Relaxed surfaces of SiNbAs (P4/nmm)

Miller indices refer to the conventional cell with roughly a = 3.5 Å, c = 7.9 Å. A slab's termination, or an adsorbate's site, needn't be the most stable one. Unless it was free, the lattice is the bulk crystal's, which may come from another functional.

A (001) slab (4 As, 4 Nb and 4 Si atoms), relaxed in RPBE:
12
Lattice="3.5281 0 0 0 3.5281 0 0 0 28.9861" pbc="T T F"
As 0 1.764 7.403
Nb 1.764 0 8.478
Si 0 0 10.484
Si 1.764 1.764 10.484
Nb 0 1.764 12.517
As 1.764 0 13.589
As 0 1.764 15.397
Nb 1.764 0 16.469
Si 0 0 18.502
Si 1.764 1.764 18.502
Nb 0 1.764 20.508
As 1.764 0 21.583

A (001) slab with H added as an adsorbate (16 As, 1 H, 16 Nb and 16 Si atoms), relaxed in RPBE with the first 24 atoms held:
49
Lattice="7.0562 0 0 0 7.0562 0 0 0 28.9861" pbc="T T F"
As 0 1.764 6.153
As 3.528 1.764 6.153
As 0 5.292 6.153
As 3.528 5.292 6.153
Nb 1.764 0 7.228
Nb 5.292 0 7.228
Nb 1.764 3.528 7.228
Nb 5.292 3.528 7.228
Si 0 0 9.234
Si 3.528 0 9.234
Si 1.764 1.764 9.234
Si 5.292 1.764 9.234
Si 0 3.528 9.234
Si 3.528 3.528 9.234
Si 1.764 5.292 9.234
Si 5.292 5.292 9.234
Nb 0 1.764 11.267
Nb 3.528 1.764 11.267
Nb 0 5.292 11.267
Nb 3.528 5.292 11.267
As 1.764 0 12.339
As 5.292 0 12.339
As 1.764 3.528 12.339
As 5.292 3.528 12.339
As 0 1.764 14.149
As 3.528 1.764 14.149
As 0 5.292 14.149
As 3.528 5.292 14.149
Nb 1.764 0 15.22
Nb 5.292 0 15.219
Nb 1.764 3.528 15.219
Nb 5.292 3.528 15.223
Si 3.531 0 17.253
Si 7.053 0 17.253
Si 1.764 1.767 17.253
Si 5.292 1.76 17.251
Si 0.004 3.528 17.251
Si 3.524 3.528 17.251
Si 1.764 5.289 17.253
Si 5.292 5.296 17.251
Nb 3.547 1.783 19.261
Nb 7.037 1.783 19.261
Nb 3.547 5.273 19.261
Nb 7.037 5.273 19.261
As 1.764 0 20.28
As 5.292 0 20.398
As 1.764 3.528 20.398
As 5.292 3.528 20.351
H 1.764 0 21.81

A (001) slab with H added as an adsorbate (16 As, 1 H, 16 Nb and 16 Si atoms), relaxed in RPBE with the first 24 atoms held:
49
Lattice="7.0562 0 0 0 7.0562 0 0 0 28.9861" pbc="T T F"
As 0 1.764 6.153
As 3.528 1.764 6.153
As 0 5.292 6.153
As 3.528 5.292 6.153
Nb 1.764 0 7.228
Nb 5.292 0 7.228
Nb 1.764 3.528 7.228
Nb 5.292 3.528 7.228
Si 0 0 9.234
Si 3.528 0 9.234
Si 1.764 1.764 9.234
Si 5.292 1.764 9.234
Si 0 3.528 9.234
Si 3.528 3.528 9.234
Si 1.764 5.292 9.234
Si 5.292 5.292 9.234
Nb 0 1.764 11.267
Nb 3.528 1.764 11.267
Nb 0 5.292 11.267
Nb 3.528 5.292 11.267
As 1.764 0 12.339
As 5.292 0 12.339
As 1.764 3.528 12.339
As 5.292 3.528 12.339
As 0 1.764 14.153
As 3.528 1.764 14.153
As 0 5.292 14.153
As 3.528 5.292 14.155
Nb 1.764 0 15.227
Nb 5.293 0 15.227
Nb 1.764 3.528 15.227
Nb 5.293 3.528 15.227
Si 1.771 1.764 17.263
Si 5.286 1.764 17.263
Si 0 3.535 17.263
Si 3.528 3.53 17.271
Si 1.766 5.292 17.271
Si 5.29 5.292 17.271
Si 0 7.05 17.263
Si 3.528 7.054 17.271
Nb 3.528 5.292 19.238
Nb 0 1.764 19.28
Nb 3.528 1.764 19.304
Nb 0 5.292 19.304
As 1.769 3.533 20.377
As 5.287 3.533 20.377
As 1.769 7.051 20.377
As 5.287 7.051 20.377
H 0 1.764 21.098

A (001) slab with OH added as an adsorbate (16 As, 1 H, 16 Nb, 1 O and 16 Si atoms), relaxed in RPBE with the first 24 atoms held:
50
Lattice="7.0562 0 0 0 7.0562 0 0 0 28.9861" pbc="T T F"
As 0 1.764 6.153
As 3.528 1.764 6.153
As 0 5.292 6.153
As 3.528 5.292 6.153
Nb 1.764 0 7.228
Nb 5.292 0 7.228
Nb 1.764 3.528 7.228
Nb 5.292 3.528 7.228
Si 0 0 9.234
Si 3.528 0 9.234
Si 1.764 1.764 9.234
Si 5.292 1.764 9.234
Si 0 3.528 9.234
Si 3.528 3.528 9.234
Si 1.764 5.292 9.234
Si 5.292 5.292 9.234
Nb 0 1.764 11.267
Nb 3.528 1.764 11.267
Nb 0 5.292 11.267
Nb 3.528 5.292 11.267
As 1.764 0 12.339
As 5.292 0 12.339
As 1.764 3.528 12.339
As 5.292 3.528 12.339
As 3.529 1.764 14.149
As 3.529 5.293 14.149
As -0.001 1.764 14.15
As -0.001 5.292 14.15
Nb 1.765 0 15.219
Nb 5.291 0 15.221
Nb 1.765 3.528 15.225
Nb 5.291 3.528 15.221
Si 0.003 0 17.253
Si 3.525 0 17.255
Si 1.764 1.76 17.25
Si 5.291 1.766 17.254
Si 3.532 3.528 17.253
Si 7.052 3.528 17.25
Si 1.764 5.297 17.25
Si 5.291 5.29 17.254
Nb 0.021 1.786 19.258
Nb 3.507 1.785 19.264
Nb 0.021 5.271 19.258
Nb 3.507 5.271 19.264
As 5.295 0 20.23
As 1.758 0 20.417
As 1.763 3.528 20.36
As 5.292 3.528 20.407
O 5.22 0 22.076
H 6.137 0 22.41

A (001) slab with OH added as an adsorbate (16 As, 1 H, 16 Nb, 1 O and 16 Si atoms), relaxed in RPBE with the first 24 atoms held:
50
Lattice="7.0562 0 0 0 7.0562 0 0 0 28.9861" pbc="T T F"
As 0 1.764 6.153
As 3.528 1.764 6.153
As 0 5.292 6.153
As 3.528 5.292 6.153
Nb 1.764 0 7.228
Nb 5.292 0 7.228
Nb 1.764 3.528 7.228
Nb 5.292 3.528 7.228
Si 0 0 9.234
Si 3.528 0 9.234
Si 1.764 1.764 9.234
Si 5.292 1.764 9.234
Si 0 3.528 9.234
Si 3.528 3.528 9.234
Si 1.764 5.292 9.234
Si 5.292 5.292 9.234
Nb 0 1.764 11.267
Nb 3.528 1.764 11.267
Nb 0 5.292 11.267
Nb 3.528 5.292 11.267
As 1.764 0 12.339
As 5.292 0 12.339
As 1.764 3.528 12.339
As 5.292 3.528 12.339
As 0 1.764 14.148
As 3.528 1.764 14.154
As 0 5.292 14.154
As 3.528 5.292 14.156
Nb 1.762 0.003 15.227
Nb 5.296 0.004 15.229
Nb 1.761 3.525 15.23
Nb 5.295 3.526 15.227
Si 0.002 0.008 17.272
Si 3.527 0.005 17.26
Si 1.754 1.762 17.274
Si 5.3 1.766 17.272
Si 3.528 3.523 17.263
Si 7.054 3.519 17.274
Si 1.759 5.292 17.263
Si 5.297 5.291 17.26
Nb 3.53 5.294 19.226
Nb 3.526 1.766 19.295
Nb 7.047 1.755 19.325
Nb 0.002 5.29 19.295
As 1.807 3.571 20.308
As 5.249 7.013 20.321
As 5.281 3.546 20.364
As 1.782 7.045 20.364
O 0.087 1.851 21.488
H 6.551 1.259 21.992
